Relaxed structures from a DFT study of the reaction Al(C2H5)3* → Al(C2H5)2* + C2H5* on Al/Ni-terminated NiAl(110) precovered with 22.4 Ni per nm²

They can include metastable forms and reference structures, such as a clean host or a free molecule. Learned potentials proposed many of the starting structures, and made any amorphous part.

A slab (Al32Ni53, net moment 7.5 μB), relaxed in rev-vdW-DF2 with the first 32 atoms held:
85
Lattice="9.9787 0 0 -3.3262 9.408 0 0 0 27.5" pbc="T T F"
Ni 0 0 6
Al 2.495 0 6
Ni 4.989 0 6
Al 7.484 0 6
Al -0.832 2.352 6
Ni 1.663 2.352 6
Al 4.158 2.352 6
Ni 6.652 2.352 6
Ni -1.663 4.704 6
Al 0.832 4.704 6
Ni 3.326 4.704 6
Al 5.821 4.704 6
Al -2.495 7.056 6
Ni 0 7.056 6
Al 2.495 7.056 6
Ni 4.989 7.056 6
Al 0.832 1.176 8.037
Ni 3.326 1.176 8.037
Al 5.821 1.176 8.037
Ni 8.316 1.176 8.037
Ni 0 3.528 8.037
Al 2.495 3.528 8.037
Ni 4.989 3.528 8.037
Al 7.484 3.528 8.037
Al -0.832 5.88 8.037
Ni 1.663 5.88 8.037
Al 4.158 5.88 8.037
Ni 6.653 5.88 8.037
Ni -1.663 8.232 8.037
Al 0.832 8.232 8.037
Ni 3.326 8.232 8.037
Al 5.821 8.232 8.037
Ni 6.654 2.337 10.013
Al 4.159 2.382 10.006
Al 5.811 4.69 10.012
Al -2.466 7.067 10.006
Al -0.841 9.394 10.012
Ni 6.638 9.404 10.013
Al 9.136 2.335 10.061
Ni 1.681 2.414 10.087
Ni -1.61 4.742 10.087
Al 0.854 4.736 10.109
Al 2.483 7.04 10.086
Ni 4.953 7.009 10.083
Ni 1.631 9.358 10.083
Al 4.153 9.401 10.078
Ni 3.333 4.72 10.21
Ni 0.013 7.067 10.21
Ni 3.301 1.212 11.856
Ni 6.695 5.869 11.856
Al 0.834 1.185 12.001
Al 5.798 1.162 11.985
Ni -0.018 3.502 12
Ni 5.023 3.51 11.976
Al 7.492 3.533 12.001
Ni 3.296 8.188 12.03
Al 5.816 8.205 11.985
Ni -1.691 8.257 11.975
Ni 1.699 5.929 12.102
Ni 8.302 1.157 12.193
Al 2.524 3.545 12.409
Al -0.824 5.913 12.408
Al 4.303 5.894 12.509
Al 0.796 8.373 12.508
Ni 6.481 2.416 13.878
Ni -3.207 9.267 13.879
Ni 2.261 0.77 13.99
Ni 4.334 1.646 13.977
Ni 6.625 4.74 13.99
Ni 6.761 6.987 13.977
Ni 6.127 0.086 14.095
Ni 0.396 2.142 14.132
Ni 8.54 3.439 14.132
Ni 0.674 4.48 14.074
Ni 4.692 8.157 14.095
Ni 4.54 3.909 14.274
Ni 2.774 5.41 14.304
Ni 0.852 6.77 14.303
Ni -1.153 7.935 14.273
Ni 8.258 1.094 14.658
Ni 2.459 3.023 14.727
Ni -1.295 5.678 14.726
Ni 4.87 6.083 15.078
Ni 0.786 8.97 15.078
Ni 2.81 7.501 15.329
